Relaxed surfaces of YMgAg (P-62m)

Miller indices refer to the conventional cell with roughly a = 7.7 Å, c = 4.1 Å. A slab's termination, or an adsorbate's site, needn't be the most stable one. Unless it was free, the lattice is the bulk crystal's, which may come from another functional.

A (11-21) slab (12 Ag, 12 Mg and 12 Y atoms), relaxed in r2SCAN with the first 18 atoms held:
36
Lattice="8.707 0 0 -1.333 8.6043 0 0 0 25.2081" pbc="T T F"
Mg 3.538 4.128 10.471
Ag 5.36 6.255 10.506
Y 1.384 1.615 10.993
Mg 6.884 0.35 11.229
Mg -0.708 6.857 11.229
Y 6.744 3.668 11.673
Y 2.592 7.226 11.673
Ag 4.353 1.693 11.916
Ag 1.007 4.561 11.916
Ag 0 0 13.327
Mg 5.551 6.478 13.292
Y 3.398 3.965 13.814
Mg 2.639 0.602 14.05
Mg 0.191 2.7 14.05
Y 5.939 0.972 14.493
Y 0.051 6.017 14.493
Ag 6.367 4.043 14.737
Ag 3.021 6.911 14.737
Mg 1.56 1.821 7.728
Ag 3.344 3.902 7.766
Mg 6.03 4.507 8.349
Mg 3.531 6.649 8.349
Y 6.79 7.923 8.39
Y 4.771 1.364 8.977
Y 0.617 4.924 8.977
Ag 7.729 2.265 9.051
Ag 1.055 7.985 9.051
Mg 0.195 0.228 16.163
Ag 2.033 2.372 16.193
Y 5.428 6.334 16.476
Mg 4.618 2.989 16.92
Mg 2.247 5.021 16.92
Y 7.992 3.298 17.115
Y 2.036 8.402 17.115
Ag 6.312 0.709 17.371
Ag -0.266 6.346 17.371

A (11-21) slab (24 Ag, 24 Mg and 24 Y atoms), relaxed in r2SCAN with the first 26 atoms held:
72
Lattice="8.707 0 0 2.6659 17.2087 0 0 0 26.6185" pbc="T T F"
Y 3.925 1.378 11.673
Y 8.077 4.937 11.673
Y 5.258 9.982 11.673
Y 9.41 13.541 11.673
Ag 2.34 4.043 11.916
Ag 5.686 6.911 11.916
Ag 3.673 12.647 11.916
Ag 7.019 15.515 11.916
Ag 0 0 13.327
Mg 6.884 2.127 13.292
Ag 1.333 8.604 13.327
Mg 8.217 10.731 13.292
Y 4.731 4.64 13.814
Y 6.064 13.244 13.814
Mg 1.524 5.905 14.05
Mg 3.972 8.002 14.05
Mg 2.857 14.509 14.05
Mg 5.305 16.607 14.05
Y 1.384 2.587 14.493
Y 7.272 7.633 14.493
Y 2.717 11.191 14.493
Y 8.605 16.237 14.493
Ag 4.353 1.693 14.737
Ag 7.7 4.561 14.737
Ag 5.686 10.298 14.737
Ag 9.033 13.166 14.737
Mg 4.24 15.378 7.747
Ag 6.023 13.299 7.832
Mg 6.261 10.541 8.31
Mg 8.721 12.664 8.348
Y 8.144 0.666 8.423
Mg 4.882 1.958 8.415
Mg 7.333 4.048 8.389
Y 9.536 9.167 8.405
Ag 2.411 0.63 9.05
Y 1.901 3.649 9.036
Y 6.146 7.287 9.043
Y 3.306 12.269 9.01
Y 7.446 15.828 9.006
Ag 8.992 6.284 9.143
Ag 3.774 9.257 9.146
Ag 10.404 14.923 9.056
Mg 4.888 4.456 10.446
Ag 6.714 2.328 10.519
Ag 8.057 10.908 10.47
Mg 6.245 13.034 10.54
Y 2.708 6.992 10.989
Y 4.047 15.603 11.015
Mg 0.653 1.721 11.281
Mg 8.248 8.241 11.286
Mg 1.964 10.327 11.271
Mg 9.565 16.826 11.271
Ag 3.376 6.242 16.198
Mg 1.544 8.374 16.164
Ag 4.671 14.83 16.159
Mg 2.844 16.978 16.177
Y 6.761 2.277 16.472
Y 8.09 10.871 16.481
Mg 3.579 3.595 16.913
Mg 5.954 5.62 16.922
Mg 4.899 12.115 16.91
Mg 7.338 14.237 16.87
Y 3.371 0.223 17.132
Y 9.323 5.31 17.111
Y 4.731 8.816 17.135
Y 10.608 13.865 17.168
Ag 1.061 2.267 17.366
Ag 7.662 7.894 17.377
Ag 2.382 10.834 17.394
Ag 8.974 16.521 17.382
Ag 6.922 12.355 18.807
Mg 5.026 14.463 18.844

A (11-20) slab (9 Ag, 9 Mg and 9 Y atoms), relaxed in r2SCAN with the first 9 atoms held:
27
Lattice="4.1873 0 0 0 13.2225 0 0 0 25.7257" pbc="T T F"
Mg 2.094 5 11.467
Mg 2.094 8.223 11.467
Ag 2.094 2.204 12.398
Ag 0 6.611 12.398
Ag 2.094 11.019 12.398
Y 0 0 13.057
Y 0 3.877 13.976
Y 0 9.346 13.976
Mg 2.094 6.611 14.259
Mg 2.094 1.7 7.747
Mg 2.094 11.523 7.747
Ag 0 0 8.578
Ag 2.094 4.364 8.682
Ag 2.094 8.859 8.682
Y 0 6.611 9.29
Y 0 2.737 10.221
Y 0 10.486 10.221
Mg 2.094 0 10.462
Mg 2.094 1.628 15.257
Mg 2.094 11.594 15.257
Ag 0 0 16.208
Ag 2.094 4.431 16.242
Ag 2.094 8.791 16.242
Y 0 6.611 16.805
Y 0 2.801 17.576
Y 0 10.421 17.576
Mg 2.094 0 18.033

A (0001) slab (9 Ag, 9 Mg and 9 Y atoms), relaxed in r2SCAN with the first 9 atoms held:
27
Lattice="7.634 0 0 -3.817 6.6113 0 0 0 25.7682" pbc="T T F"
Mg 1.861 0 11.837
Mg -0.931 1.612 11.837
Ag 3.817 2.204 11.837
Ag 0 4.408 11.837
Mg 2.886 5 11.837
Ag 0 0 13.931
Y 4.477 0 13.931
Y 1.579 2.734 13.931
Y -2.238 3.877 13.931
Mg 1.98 0 7.621
Mg -0.99 1.714 7.621
Mg 2.827 4.897 7.621
Ag 3.817 2.204 7.762
Ag 0 4.408 7.762
Ag 0 0 9.623
Y 4.51 0 9.792
Y 1.562 2.706 9.792
Y -2.255 3.905 9.792
Mg 1.853 0 16.002
Mg -0.926 1.605 16.002
Ag 3.817 2.204 16.045
Ag 0 4.408 16.045
Mg 2.891 5.007 16.002
Y 4.518 0 17.936
Y 1.558 2.698 17.936
Y -2.259 3.913 17.936
Ag 0 0 18.142

A (20-21) slab (24 Ag, 24 Mg and 24 Y atoms), relaxed in r2SCAN with the first 34 atoms held:
72
Lattice="11.3319 0 0 -5.1429 14.3758 0 0 0 25.6783" pbc="T T F"
Y 7.697 5.131 11.093
Ag 4.642 5.714 11.109
Y 5.125 12.319 11.093
Ag 2.07 12.902 11.109
Mg 0.293 1.093 11.51
Ag 3.094 1.107 11.542
Y 2.031 4.08 11.542
Mg -2.278 8.281 11.51
Ag 0.523 8.295 11.542
Y -0.54 11.268 11.542
Mg 5.269 2.873 11.574
Mg 2.697 10.061 11.574
Y 8.316 1.298 11.99
Ag -1.024 3.688 11.974
Y 5.745 8.486 11.99
Ag -3.596 10.875 11.974
Mg 2.697 7.096 12.839
Mg 0.126 14.284 12.839
Y -0.54 6.238 13.688
Ag 7.736 6.822 13.704
Y -3.112 13.426 13.688
Ag 5.165 14.009 13.704
Mg 3.388 2.2 14.104
Ag 6.189 2.214 14.136
Y 5.125 5.187 14.136
Mg 0.817 9.388 14.104
Ag 3.618 9.402 14.136
Y 2.554 12.375 14.136
Mg 8.363 3.98 14.169
Mg 5.792 11.168 14.169
Y 0.079 2.405 14.585
Ag 2.07 4.795 14.569
Y -2.493 9.593 14.585
Ag -0.501 11.982 14.569
Mg 7.887 4.942 7.837
Y 4.683 4.017 8.714
Ag 1.635 4.534 8.684
Y 2.162 11.191 8.718
Ag -0.916 11.765 8.685
Mg 5.962 7.224 8.798
Mg 8.587 0.015 8.895
Mg 2.2 1.704 8.919
Ag 8.7 7.287 8.948
Mg -0.402 8.961 8.926
Ag 6.175 14.26 8.961
Y -1.009 2.916 9.141
Y 7.671 10.213 9.094
Ag 7.298 2.564 9.306
Ag 4.684 9.697 9.444
Y 5.302 0.204 9.528
Y 2.678 7.385 9.53
Mg -0.424 6.007 10.134
Mg -2.916 13.21 10.216
Mg 8.358 1.04 15.545
Mg 5.745 8.202 15.46
Y 5.069 0.126 16.15
Y 2.514 7.32 16.151
Ag -0.493 7.846 16.233
Ag 2.023 0.675 16.375
Y 5.635 13.412 16.528
Y 8.219 6.342 16.591
Ag 9.275 3.423 16.73
Mg 3.922 10.438 16.75
Ag 6.792 10.447 16.715
Mg 6.493 3.309 16.759
Mg -2.501 12.273 16.789
Mg 0.09 5.117 16.879
Y 3.11 3.46 16.967
Ag 5.134 5.823 16.993
Y 0.527 10.6 16.956
Ag 2.545 12.965 16.992
Mg 0.062 2.134 17.847

A (21-31) slab (15 Ag, 15 Mg and 15 Y atoms), relaxed in r2SCAN with the first 17 atoms held:
45
Lattice="8.707 0 0 0.6807 11.3114 0 0 0 25.6712" pbc="T T F"
Y 7.425 9.919 11.425
Y 3.398 0.765 11.571
Ag 6.367 1.691 11.584
Ag 4.027 5.958 11.942
Mg 4.218 8.752 11.968
Ag 1.688 10.225 12.299
Mg 2.205 3.889 12.438
Mg 6.666 6.721 12.491
Y 1.259 7.19 12.829
Y 8.758 1.586 13.571
Y 5.412 3.744 13.717
Ag 8.381 4.67 13.73
Mg 5.551 0.42 14.114
Ag 6.041 8.937 14.087
Ag 3.021 1.892 14.445
Mg 4.218 6.868 14.584
Mg 8.68 9.7 14.637
Ag 0.009 0.072 7.79
Mg 0.204 2.931 7.807
Ag 6.488 4.314 8.2
Mg 7.607 9.307 8.202
Mg 2.684 0.76 8.283
Y 6.042 1.271 8.727
Ag 5.079 10.055 9.361
Y 5.441 7.018 9.459
Y 2.087 9.202 9.564
Mg 2.098 5.765 9.729
Ag 2.037 2.994 9.815
Ag 8.407 7.274 10.092
Mg 4.616 3.78 10.284
Mg 0.222 0.959 10.378
Y 7.923 4.235 10.741
Y 3.254 10.16 14.977
Y 2.12 4.572 15.645
Y 7.426 6.748 15.824
Ag 1.663 7.584 15.839
Ag 7.373 0.585 16.297
Mg 7.57 3.351 16.303
Ag 5.091 4.821 16.494
Mg 1.258 1.366 16.819
Mg 6.22 9.809 16.789
Y 4.631 1.787 16.948
Y 4.023 7.454 17.603
Y 0.734 9.599 17.716
Ag 3.647 10.55 17.835

A (21-30) slab (15 Ag, 15 Mg and 15 Y atoms), relaxed in r2SCAN with the first 14 atoms held:
45
Lattice="4.1873 0 0 0 20.1977 0 0 0 26.9612" pbc="T T F"
Y 0 10.597 11.383
Ag 0 0 11.815
Ag 2.094 15.87 12.648
Y 0 2.983 12.848
Mg 2.094 8.62 13.095
Ag 2.094 11.542 13.481
Mg 2.094 0.352 13.642
Mg 2.094 5.455 13.704
Y 0 13.83 13.712
Y 0 17.811 13.882
Ag 0 7.213 14.314
Ag 2.094 2.885 15.146
Y 0 10.197 15.347
Mg 2.094 15.834 15.594
Ag 2.094 1.43 7.809
Y 0 8.649 8.143
Mg 2.094 14.498 8.167
Mg 2.094 6.029 8.619
Ag 2.094 17.275 8.597
Mg 2.094 11.249 8.703
Y 0 19.577 8.787
Y 0 3.332 9.048
Ag 0 12.983 9.269
Ag 2.094 8.645 10.15
Y 0 15.998 10.42
Mg 2.094 1.368 10.642
Ag 2.094 4.277 10.988
Mg 2.094 13.35 11.135
Y 0 6.567 11.189
Mg 2.094 18.445 11.238
Ag 2.094 18.762 15.991
Mg 2.094 7.589 16.102
Mg 2.094 12.64 16.187
Y 0 0.877 16.256
Y 0 4.843 16.325
Ag 0 14.394 16.836
Ag 2.094 10.086 17.697
Y 0 17.399 17.659
Mg 2.094 2.958 18.21
Ag 2.094 5.789 18.319
Y 0 8.108 18.534
Mg 2.094 14.761 18.636
Y 0 11.928 18.71
Mg 2.094 19.866 18.693
Ag 0 1.381 19.131
